Relaxed structures from a DFT study of interstitial H near the interface of monoclinic HfO2(001) on amorphous SiO2

They can include metastable forms and reference structures, such as a clean host or a free molecule. Learned potentials proposed many of the starting structures, and made any amorphous part.

A periodic cell (HHf50O178Si39, charge -1), relaxed in r2SCAN:
268
Lattice="11.4649 0 0 0.1224 11.5557 0 0 0 26.6217" pbc="T T T"
O 10.488 1.845 0.107
O 0.528 4.094 0.057
O 2.868 8.656 0.094
O 7.925 8.846 0.111
O 3.445 11.332 0.089
O 1.155 6.746 0.194
O 6.147 4.176 0.298
O 2.77 2.308 0.515
O 9.639 5.31 0.528
O 0.577 9.326 0.518
O 7.447 0.253 0.638
Hf 5.668 11.418 0.707
O 5.433 7.019 0.78
Hf 3.52 6.791 0.974
Hf 9.983 9.033 0.984
Hf 0.772 2.248 1.235
Hf 7.751 4.504 1.244
Hf 9.116 0.804 1.417
Hf 4.727 3.207 1.399
Hf 0.125 5.599 1.592
Hf 2.4 10.116 1.56
O 3.598 4.899 1.744
Hf 6.811 7.997 1.687
O 1.185 0.331 1.777
O 8.303 2.701 1.802
O 5.839 9.735 1.882
O 10.618 7.367 1.993
O 5.472 1.457 2.365
O 10.126 10.704 2.397
O 0.91 3.788 2.549
O 7.744 6.178 2.459
O 3.286 8.374 2.568
O 10.808 1.765 2.746
O 8.606 8.688 2.721
O 6.289 4.035 2.819
O 1.687 6.296 2.8
O 3.857 10.99 2.775
O 10.335 5.138 3.242
O 8.152 0.585 3.304
O 3.555 2.873 3.253
O 1.248 9.76 3.278
O 5.897 7.604 3.512
Hf 0.205 0.025 3.673
Hf 7.137 2.315 3.703
Hf 2.614 4.634 3.708
Hf 9.483 6.989 3.72
Hf 4.832 9.369 3.756
Hf 3.969 1.068 4.056
Hf 1.766 7.95 4.136
Hf 8.665 10.316 4.111
Hf 10.854 3.369 4.178
Hf 6.317 5.699 4.186
O 1.932 0.812 4.411
O 6.647 10.071 4.437
O 8.848 3.072 4.496
O 4.315 5.42 4.459
O 11.219 7.586 4.549
O 5.869 1.331 5.041
O 10.546 10.573 5.047
O 1.317 3.652 5.105
O 8.218 5.95 5.114
O 3.643 8.264 5.156
O 11.143 1.489 5.343
O 4.362 10.74 5.346
O 6.588 3.792 5.381
O 2.056 6.102 5.4
O 8.939 8.411 5.363
O 1.353 8.984 5.921
O 3.601 2.025 5.951
O 10.498 4.378 5.986
O 8.277 11.279 5.958
O 5.948 6.582 6.062
Hf 1.586 1.754 6.305
Hf 10.833 8.649 6.344
Hf 6.272 10.976 6.3
Hf 8.468 4.042 6.379
Hf 3.919 6.366 6.383
Hf 9.877 0.465 6.748
Hf 3.093 9.662 6.747
Hf 5.338 2.767 6.755
Hf 0.768 5.1 6.796
Hf 7.691 7.362 6.794
O 2.125 11.452 7.039
O 8.926 2.231 7.112
O 4.322 4.522 7.113
O 6.683 9.133 7.071
O 11.302 6.887 7.21
O 6.177 1.034 7.665
O 1.655 3.374 7.716
O 10.868 10.289 7.654
O 8.582 5.66 7.767
O 3.994 7.967 7.761
O 0.107 1.312 7.947
O 4.755 10.517 7.927
O 6.984 3.636 7.981
O 2.439 5.951 8.027
O 9.333 8.212 8.021
O 2.006 9.32 8.518
O 8.874 0.135 8.596
O 4.318 2.467 8.637
O 11.23 4.793 8.648
O 6.669 7.085 8.662
Hf 5.652 8.812 8.947
Hf 1.062 11.125 8.881
Hf 7.887 1.89 9.05
Hf 3.312 4.235 8.984
Hf 10.216 6.54 9.085
Hf 4.69 0.573 9.236
Hf 0.168 2.944 9.363
Hf 7.12 5.237 9.422
Hf 9.377 9.835 9.365
Hf 2.48 7.564 9.459
O 2.652 0.316 9.681
O 9.647 2.718 9.666
O 7.373 9.569 9.698
O 5.046 5.017 9.785
O 0.517 7.152 9.918
O 11.263 10.128 10.224
O 6.508 0.785 10.251
O 2.088 3.125 10.329
O 8.967 5.48 10.432
O 4.397 7.759 10.399
O 0.344 1.014 10.547
O 7.175 3.519 10.519
O 5.099 10.232 10.517
O 2.773 5.602 10.63
O 9.687 7.966 10.722
O 2.093 8.865 11.131
O 4.338 1.446 11.196
O 8.961 10.894 11.158
O 11.298 3.783 11.284
Hf 2.141 1.243 11.547
Hf 9.158 3.492 11.537
O 6.681 6.143 11.508
Hf 4.708 5.897 11.608
Hf 7.058 10.429 11.622
Hf 0.105 8.249 11.723
H 4.33 0.634 11.753
Hf 6.376 2.196 11.813
Hf 3.834 9.452 11.908
Hf 10.696 11.511 11.866
Hf 1.556 4.564 12.056
Hf 8.426 6.965 12.316
O 7.508 8.709 12.332
O 3.086 11.207 12.315
O 5.037 3.825 12.419
O 1.458 6.882 12.585
O 11.007 9.825 12.755
O 9.739 1.61 12.928
O 2.578 2.848 12.868
O 7.309 0.558 12.986
O 9.316 4.903 13.046
O 4.008 7.716 13.018
O 0.738 0.622 13.126
O 10.476 7.036 13.147
O 5.469 10.495 13.097
O 7.631 3.028 13.207
O 3.292 5.383 13.258
Si 4.078 3.047 13.496
O 4.852 1.553 13.644
Si 2.723 6.87 13.586
Si 8.319 1.641 13.718
O 0.465 4.763 13.666
Si 10.542 5.531 13.898
Si 5.098 0.018 14.282
O 8.069 6.909 14.326
O 1.645 9.799 14.251
Si 0.873 11.264 14.453
O 3.989 3.533 14.998
O 2.314 7.373 15.08
O 3.983 10.976 15.105
O 10.839 11.032 15.073
O 8.267 1.613 15.355
O 6.17 0.205 15.464
O 10.367 5.354 15.514
Si 1.619 8.768 15.524
O 8.965 9.125 15.475
O 1.58 0.401 15.685
Si 8.23 7.673 15.709
O 11.526 8.625 15.913
Si 10.353 9.761 15.969
Si 6.933 1.363 16.277
Si 2.933 11.087 16.305
O 6.78 7.882 16.384
O 6.039 2.721 16.455
Si 4.645 3.565 16.453
O 2.431 9.575 16.688
O 4.802 5.138 16.786
O 9.048 6.939 16.944
Si 10.244 5.859 17.036
O 3.538 2.933 17.444
O 0.161 6.553 17.533
O 10.196 10.268 17.484
O 3.422 0.281 17.589
O 4.586 7.697 17.638
O 7.217 0.783 17.763
Si 6.097 8.311 17.763
Si 4.209 6.137 17.916
O 6.317 9.898 17.888
O 2.627 5.981 18.1
O 9.988 4.712 18.206
Si 3.092 1.682 18.343
O 1.516 1.719 18.672
Si 1.204 6.361 18.742
Si 7.034 11.069 18.745
Si 10.062 10.564 19.049
O 6.668 7.678 19.162
O 4.961 5.665 19.268
O 10.75 0.363 19.382
O 8.473 10.663 19.397
O 1.341 7.71 19.609
O 3.997 1.746 19.666
Si 10.696 4.387 19.659
O 0.648 5.176 19.696
Si 0.378 1.47 19.802
O 10.997 2.83 19.938
O 10.763 9.379 19.911
O 5.947 11.368 19.904
Si 6.142 6.434 20.049
O 7.379 5.448 20.323
O 1.831 10.127 20.441
Si 0.744 8.913 20.482
Si 4.818 0.802 20.681
O 9.796 4.86 20.926
O 1.159 1.007 21.17
O 3.662 0.026 21.55
O 5.832 1.734 21.512
O 5.475 6.839 21.483
Si 8.329 5.02 21.557
Si 2.183 11.254 21.569
O 5.217 4.212 21.986
O 0.568 8.479 22.04
O 7.747 3.604 22.159
Si 6.241 3.017 22.38
Si 5.032 5.718 22.568
O 8.296 6.203 22.691
O 1.697 10.628 23.007
O 3.541 5.854 23.112
Si 0.738 9.343 23.399
O 6.054 2.489 23.908
O 6.002 5.839 23.857
O 10.758 9.816 23.925
Si 7.392 6.618 23.995
O 10.125 0.706 24.328
O 7.104 8.18 24.256
O 11.236 2.99 24.421
O 1.702 4.694 24.36
O 8.268 10.421 24.496
O 3.525 1.447 24.592
Si 3.211 5.196 24.569
O 1.328 8.429 24.594
O 10.702 5.508 24.757
Si 9.8 10.768 24.798
Si 4.802 2.446 24.911
O 4.136 3.908 24.927
Si 0.327 4.367 25.07
Si 11.088 1.614 25.211
O 8.141 6.035 25.312
Si 7.26 9.428 25.303
O 1.122 1.065 25.661
O 3.44 6.24 25.719
O 5.931 10.219 25.72
Si 9.684 6.228 25.782
Si 2.752 1.103 25.982
O 10.13 7.742 25.995
Si 1.369 8.234 26.196
O 5.212 1.845 26.377
O 9.971 10.768 26.412

A periodic cell (HHf50O178Si39, net moment 1 μB), relaxed in r2SCAN:
268
Lattice="11.4649 0 0 0.1224 11.5557 0 0 0 26.6217" pbc="T T T"
O 0.526 4.084 0.046
O 10.483 1.841 0.098
O 2.872 8.647 0.08
O 7.932 8.845 0.112
O 3.439 11.323 0.08
O 1.165 6.734 0.197
O 6.141 4.168 0.297
O 2.769 2.298 0.506
O 9.641 5.299 0.533
O 0.58 9.313 0.505
O 7.442 0.258 0.618
O 5.455 7.019 0.746
Hf 5.666 11.41 0.688
Hf 3.544 6.787 0.942
Hf 9.988 9.021 0.975
Hf 0.77 2.238 1.217
Hf 7.749 4.497 1.236
Hf 9.114 0.792 1.397
Hf 4.717 3.199 1.382
Hf 2.398 10.103 1.541
Hf 0.128 5.587 1.58
O 3.603 4.906 1.744
Hf 6.819 7.991 1.677
O 1.18 0.317 1.766
O 8.301 2.693 1.803
O 5.853 9.732 1.886
O 10.627 7.36 2
O 5.467 1.453 2.359
O 10.123 10.695 2.395
O 0.908 3.777 2.539
O 7.744 6.169 2.461
O 3.284 8.36 2.556
O 10.806 1.753 2.736
O 8.61 8.673 2.724
O 6.29 4.028 2.819
O 1.671 6.279 2.818
O 3.856 10.976 2.76
O 3.542 2.863 3.229
O 10.325 5.122 3.233
O 8.135 0.564 3.281
O 1.244 9.743 3.269
O 5.881 7.584 3.491
Hf 0.207 0.009 3.651
Hf 7.139 2.302 3.684
Hf 2.615 4.627 3.695
Hf 9.491 6.975 3.712
Hf 4.83 9.357 3.738
Hf 3.969 1.06 4.022
Hf 1.767 7.938 4.124
Hf 8.663 10.308 4.096
Hf 10.855 3.359 4.153
Hf 6.316 5.694 4.173
O 1.932 0.8 4.396
O 8.851 3.044 4.503
O 4.318 5.398 4.471
O 6.65 10.032 4.454
O 11.223 7.561 4.563
O 5.863 1.32 5.031
O 10.545 10.555 5.043
O 1.307 3.642 5.097
O 8.22 5.933 5.119
O 3.642 8.255 5.148
O 11.144 1.472 5.335
O 4.364 10.733 5.331
O 6.598 3.788 5.385
O 2.059 6.083 5.414
O 8.947 8.392 5.378
O 3.592 2.045 5.906
O 1.357 8.97 5.92
O 8.275 11.306 5.924
O 10.496 4.383 5.963
O 5.955 6.601 6.051
Hf 1.587 1.741 6.282
Hf 8.477 4.058 6.349
Hf 10.848 8.62 6.346
Hf 6.273 10.968 6.288
Hf 3.924 6.363 6.375
Hf 9.901 0.417 6.709
Hf 5.313 2.757 6.715
Hf 3.102 9.66 6.733
Hf 0.774 5.064 6.788
Hf 7.699 7.349 6.793
O 2.12 11.445 7.023
O 8.965 2.235 7.13
O 4.364 4.541 7.133
O 6.723 9.134 7.106
O 11.314 6.857 7.238
O 10.875 10.278 7.643
O 6.21 1.053 7.657
O 1.653 3.353 7.709
O 8.577 5.654 7.777
O 4.002 7.965 7.753
O 0.092 1.293 7.948
O 4.776 10.53 7.904
O 7.017 3.633 7.995
O 2.444 5.919 8.042
O 9.35 8.192 8.046
O 8.817 0.075 8.525
O 4.289 2.45 8.543
O 2.01 9.309 8.509
O 11.152 4.705 8.626
O 6.662 7.038 8.682
Hf 7.906 1.874 8.903
Hf 5.659 8.816 8.933
Hf 1.082 11.118 8.874
Hf 3.325 4.216 8.98
Hf 10.234 6.512 9.076
Hf 4.699 0.6 9.275
Hf 0.165 2.889 9.371
Hf 7.101 5.212 9.436
Hf 9.376 9.832 9.366
Hf 2.491 7.563 9.45
O 2.696 0.291 9.633
O 7.387 9.509 9.754
O 9.633 2.434 9.867
O 5.102 4.904 9.86
O 0.532 7.094 9.924
O 11.259 10.12 10.202
O 6.599 0.829 10.262
O 2.022 3.178 10.299
O 8.963 5.383 10.423
O 4.418 7.731 10.363
O 7.33 3.293 10.535
O 5.106 10.285 10.455
O 0.456 0.984 10.551
O 2.839 5.595 10.649
O 9.703 7.898 10.751
O 4.321 1.617 11.068
O 2.134 8.806 11.124
O 8.962 10.937 11.151
O 11.248 3.861 11.259
Hf 2.324 1.182 11.532
O 6.723 6.14 11.534
Hf 9.216 3.605 11.589
Hf 4.713 5.92 11.641
Hf 7.031 10.467 11.594
Hf 0.143 8.236 11.719
Hf 6.126 2.194 11.798
Hf 10.755 11.518 11.838
Hf 3.929 9.42 11.895
Hf 1.552 4.572 12.026
H 6.14 8.587 12.063
O 3.035 11.1 12.304
Hf 8.473 6.965 12.382
O 7.638 8.777 12.449
O 5.016 3.871 12.484
O 1.463 6.836 12.581
O 11.018 9.817 12.711
O 9.644 1.648 12.797
O 2.541 2.877 12.837
O 7.21 0.667 12.878
O 7.615 3.071 13.05
O 3.998 7.658 13.014
O 0.709 0.643 13.149
O 9.365 4.931 13.092
O 5.452 10.555 13.089
O 10.512 7.049 13.2
O 3.278 5.347 13.298
Si 3.986 3.139 13.543
O 4.785 1.629 13.604
Si 8.252 1.7 13.648
Si 2.706 6.843 13.612
O 0.486 4.736 13.671
Si 10.609 5.553 13.956
Si 5.019 0.087 14.247
O 1.601 9.817 14.274
O 8.083 6.894 14.36
Si 0.828 11.28 14.471
O 10.774 11.024 15.037
O 3.87 3.502 15.071
O 2.286 7.387 15.082
O 3.901 11.077 15.071
O 8.205 1.673 15.273
O 6.123 0.263 15.401
Si 1.607 8.793 15.545
O 8.954 9.106 15.525
O 10.412 5.358 15.554
O 1.493 0.401 15.74
Si 8.232 7.653 15.758
O 11.521 8.652 15.964
Si 10.336 9.777 15.991
Si 6.891 1.397 16.239
Si 2.893 11.129 16.317
O 6.009 2.759 16.43
O 6.772 7.844 16.406
Si 4.609 3.593 16.49
O 2.457 9.593 16.687
O 4.779 5.175 16.757
O 9.049 6.908 16.978
Si 10.265 5.853 17.085
O 3.549 2.986 17.537
O 10.2 10.341 17.485
O 3.418 0.331 17.576
O 0.173 6.563 17.567
O 7.205 0.795 17.706
O 4.581 7.721 17.658
Si 6.097 8.32 17.778
Si 4.216 6.157 17.922
O 6.34 9.908 17.853
O 2.639 5.99 18.127
O 10.016 4.701 18.242
Si 3.086 1.703 18.384
O 1.508 1.727 18.7
Si 7.035 11.089 18.714
Si 1.22 6.372 18.775
Si 10.063 10.595 19.059
O 5.004 5.66 19.243
O 6.67 7.704 19.181
O 10.752 0.38 19.435
O 8.469 10.703 19.383
O 1.355 7.73 19.622
O 3.979 1.739 19.712
Si 10.721 4.394 19.704
O 0.668 5.19 19.732
Si 0.39 1.478 19.85
O 10.759 9.386 19.891
O 5.939 11.379 19.864
O 11.019 2.842 19.998
Si 6.16 6.439 20.051
O 7.404 5.465 20.329
Si 0.737 8.93 20.483
O 1.824 10.144 20.45
Si 4.826 0.787 20.695
O 9.814 4.877 20.959
O 1.188 1.015 21.206
O 5.857 1.709 21.517
O 5.473 6.826 21.479
Si 8.339 5.023 21.572
Si 2.2 11.25 21.591
O 3.807 11.552 21.57
O 5.226 4.194 21.972
O 0.548 8.49 22.036
O 7.756 3.601 22.157
Si 6.254 3.005 22.374
Si 5.033 5.698 22.556
O 8.296 6.195 22.715
O 1.709 10.615 23.024
O 3.538 5.827 23.092
Si 0.739 9.335 23.402
O 6.057 2.487 23.906
O 5.992 5.82 23.855
O 10.766 9.809 23.946
Si 7.379 6.6 24.008
O 10.115 0.699 24.324
O 7.094 8.163 24.267
O 11.232 2.983 24.407
O 1.693 4.694 24.352
O 8.267 10.407 24.495
O 3.524 1.433 24.58
Si 3.207 5.181 24.551
O 1.327 8.4 24.584
O 10.688 5.495 24.754
Si 9.796 10.762 24.798
Si 4.8 2.435 24.899
O 4.124 3.892 24.93
Si 0.32 4.359 25.058
Si 11.082 1.609 25.198
O 8.124 6.021 25.334
Si 7.26 9.415 25.3
O 1.116 1.063 25.659
O 3.444 6.232 25.698
O 5.928 10.203 25.72
Si 9.675 6.213 25.782
Si 2.749 1.093 25.969
O 10.128 7.724 26.001
Si 1.372 8.217 26.184
O 5.207 1.833 26.369
O 9.965 10.767 26.417

A periodic cell (HHf50O178Si39, charge +1), relaxed in r2SCAN:
268
Lattice="11.4649 0 0 0.1224 11.5557 0 0 0 26.6217" pbc="T T T"
O 0.527 4.084 0.041
O 10.48 1.841 0.093
O 2.875 8.647 0.078
O 7.933 8.846 0.11
O 3.438 11.324 0.084
O 1.172 6.735 0.202
O 6.131 4.167 0.296
O 2.77 2.299 0.505
O 9.638 5.298 0.533
O 0.582 9.312 0.501
O 7.442 0.263 0.609
O 5.463 7.019 0.736
Hf 5.67 11.408 0.665
Hf 3.552 6.786 0.923
Hf 9.989 9.02 0.965
Hf 0.769 2.239 1.208
Hf 7.743 4.5 1.228
Hf 9.113 0.792 1.387
Hf 4.707 3.196 1.371
Hf 2.395 10.101 1.536
Hf 0.125 5.588 1.571
O 3.599 4.911 1.748
Hf 6.817 7.999 1.67
O 1.178 0.317 1.77
O 8.294 2.695 1.803
O 5.848 9.739 1.889
O 10.625 7.361 2.003
O 5.46 1.456 2.359
O 10.119 10.697 2.395
O 0.901 3.778 2.535
O 7.74 6.171 2.461
O 3.278 8.358 2.558
O 10.803 1.754 2.734
O 8.606 8.675 2.726
O 6.284 4.032 2.819
O 1.655 6.277 2.829
O 3.841 10.97 2.776
O 3.527 2.858 3.223
O 10.317 5.121 3.232
O 8.124 0.56 3.275
O 1.233 9.739 3.266
O 5.871 7.582 3.486
Hf 0.202 0.005 3.64
Hf 7.13 2.299 3.67
Hf 2.611 4.626 3.685
Hf 9.487 6.973 3.703
Hf 4.824 9.355 3.736
Hf 3.963 1.06 4.014
Hf 10.848 3.359 4.14
Hf 1.761 7.939 4.115
Hf 8.657 10.309 4.086
Hf 6.309 5.697 4.161
O 1.925 0.791 4.406
O 8.843 3.041 4.505
O 4.312 5.395 4.479
O 6.646 10.023 4.466
O 11.217 7.561 4.569
O 5.854 1.319 5.033
O 10.536 10.552 5.045
O 1.296 3.64 5.096
O 8.211 5.93 5.122
O 3.635 8.252 5.156
O 11.135 1.47 5.335
O 4.362 10.728 5.347
O 6.587 3.789 5.384
O 2.052 6.082 5.421
O 8.939 8.389 5.386
O 3.583 2.057 5.898
O 1.352 8.981 5.919
O 8.268 11.316 5.921
O 10.486 4.387 5.962
O 5.949 6.614 6.05
Hf 1.581 1.741 6.271
Hf 8.47 4.061 6.334
Hf 10.844 8.623 6.335
Hf 6.271 10.967 6.286
Hf 3.919 6.365 6.367
Hf 9.896 0.417 6.694
Hf 5.304 2.757 6.7
Hf 3.096 9.659 6.732
Hf 0.764 5.065 6.772
Hf 7.693 7.348 6.786
O 2.13 11.452 7.045
O 8.962 2.238 7.135
O 4.359 4.544 7.144
O 6.732 9.142 7.133
O 11.303 6.857 7.241
O 10.864 10.283 7.646
O 6.199 1.061 7.661
O 1.641 3.36 7.711
O 8.568 5.655 7.785
O 3.997 7.965 7.769
O 0.087 1.293 7.949
O 4.775 10.525 7.93
O 7.005 3.634 7.993
O 2.431 5.929 8.047
O 9.344 8.191 8.061
O 8.79 0.068 8.521
O 4.258 2.437 8.532
O 1.993 9.3 8.509
O 11.139 4.708 8.629
O 6.641 7.028 8.684
Hf 7.9 1.877 8.879
Hf 5.65 8.806 8.934
Hf 1.073 11.113 8.869
Hf 3.311 4.217 8.967
Hf 10.231 6.509 9.062
Hf 4.675 0.61 9.267
Hf 0.163 2.891 9.36
Hf 7.086 5.207 9.426
Hf 2.481 7.559 9.445
Hf 9.37 9.837 9.351
O 2.695 0.245 9.675
O 7.389 9.472 9.806
O 9.63 2.433 9.865
O 5.09 4.882 9.874
O 0.507 7.123 9.932
O 11.235 10.12 10.204
O 6.58 0.815 10.262
O 2.018 3.172 10.303
O 8.947 5.397 10.446
O 4.412 7.739 10.396
O 0.452 0.985 10.541
O 7.333 3.283 10.525
O 5.117 10.243 10.503
O 2.822 5.603 10.637
O 9.654 7.903 10.794
O 4.318 1.628 11.065
O 2.096 8.861 11.115
O 8.95 10.953 11.145
O 11.249 3.864 11.26
Hf 2.308 1.205 11.529
O 6.708 6.134 11.53
Hf 7.016 10.573 11.524
Hf 9.226 3.588 11.58
Hf 4.697 5.923 11.633
Hf 0.12 8.254 11.732
Hf 6.118 2.232 11.795
Hf 10.747 11.533 11.832
Hf 3.834 9.467 11.897
Hf 1.562 4.582 12.028
Hf 8.505 6.883 12.317
O 3.074 11.165 12.38
O 5.001 3.851 12.514
O 7.497 8.77 12.478
O 1.471 6.881 12.575
O 10.985 9.836 12.716
O 9.636 1.664 12.792
O 2.536 2.881 12.841
O 7.203 0.701 12.861
O 7.62 3.098 13.045
O 4.013 7.725 13.014
O 0.705 0.643 13.123
O 9.353 4.97 13.071
O 5.515 10.481 13.082
O 10.514 7.06 13.202
O 3.29 5.398 13.272
H 7.138 8.76 13.376
O 4.772 1.574 13.61
Si 3.986 3.077 13.559
Si 2.72 6.888 13.602
Si 8.246 1.725 13.65
O 0.483 4.754 13.658
Si 10.612 5.568 13.956
Si 5.044 0.025 14.239
O 1.602 9.808 14.25
O 8.053 6.981 14.3
Si 0.854 11.287 14.454
O 3.847 3.49 15.067
O 2.296 7.398 15.08
O 3.961 10.96 15.077
O 10.811 11.046 15.053
O 8.201 1.685 15.268
O 6.161 0.232 15.373
O 10.393 5.351 15.54
Si 1.598 8.795 15.537
O 8.955 9.135 15.491
O 1.575 0.422 15.671
Si 8.242 7.675 15.739
O 11.507 8.644 15.929
Si 10.343 9.79 15.984
Si 6.886 1.382 16.235
Si 2.927 11.113 16.299
O 5.984 2.731 16.405
O 6.778 7.865 16.376
Si 4.593 3.582 16.488
O 4.778 5.163 16.74
O 2.42 9.606 16.688
O 9.057 6.921 16.941
Si 10.266 5.855 17.076
O 3.455 0.334 17.541
O 3.535 2.985 17.537
O 0.178 6.563 17.544
O 10.198 10.325 17.482
O 4.587 7.711 17.627
O 7.199 0.785 17.699
Si 6.098 8.316 17.761
O 6.331 9.903 17.842
Si 4.217 6.149 17.907
O 2.639 5.991 18.107
O 10.007 4.71 18.229
Si 3.088 1.687 18.374
O 1.509 1.674 18.676
Si 7.028 11.079 18.713
Si 1.222 6.371 18.761
Si 10.058 10.582 19.06
O 5.007 5.654 19.225
O 6.678 7.688 19.153
O 10.741 0.37 19.431
O 8.463 10.688 19.372
O 1.354 7.727 19.609
O 3.978 1.723 19.702
Si 10.721 4.388 19.689
O 0.666 5.188 19.71
Si 0.389 1.463 19.835
O 10.754 9.373 19.887
O 5.934 11.367 19.862
O 11.03 2.836 19.959
Si 6.166 6.429 20.036
O 7.41 5.458 20.317
O 1.818 10.139 20.445
Si 0.735 8.922 20.478
Si 4.822 0.777 20.693
O 9.816 4.86 20.947
O 1.184 1.012 21.196
O 5.853 1.701 21.511
O 5.477 6.82 21.462
Si 8.342 5.011 21.561
Si 2.194 11.245 21.586
O 3.801 11.546 21.568
O 5.229 4.189 21.961
O 0.548 8.481 22.032
O 7.757 3.59 22.145
Si 6.254 2.998 22.364
Si 5.035 5.694 22.541
O 8.301 6.182 22.707
O 1.702 10.613 23.02
O 3.54 5.821 23.079
Si 0.738 9.328 23.396
O 5.992 5.819 23.844
O 6.055 2.482 23.898
O 10.765 9.798 23.948
Si 7.383 6.591 23.997
O 10.119 0.694 24.319
O 1.694 4.694 24.346
O 7.105 8.155 24.26
O 11.233 2.981 24.403
Si 3.21 5.177 24.537
O 8.268 10.408 24.493
O 3.522 1.428 24.577
O 1.328 8.396 24.581
O 10.69 5.495 24.753
Si 9.798 10.759 24.793
Si 4.798 2.432 24.889
O 4.122 3.888 24.927
Si 0.322 4.358 25.051
Si 11.081 1.609 25.193
O 8.122 6.013 25.329
Si 7.264 9.408 25.289
O 1.115 1.067 25.667
O 3.447 6.228 25.687
O 5.929 10.191 25.714
Si 9.671 6.208 25.777
Si 2.75 1.093 25.966
O 10.128 7.718 26.005
Si 1.375 8.216 26.179
O 5.205 1.83 26.363
O 9.965 10.767 26.415
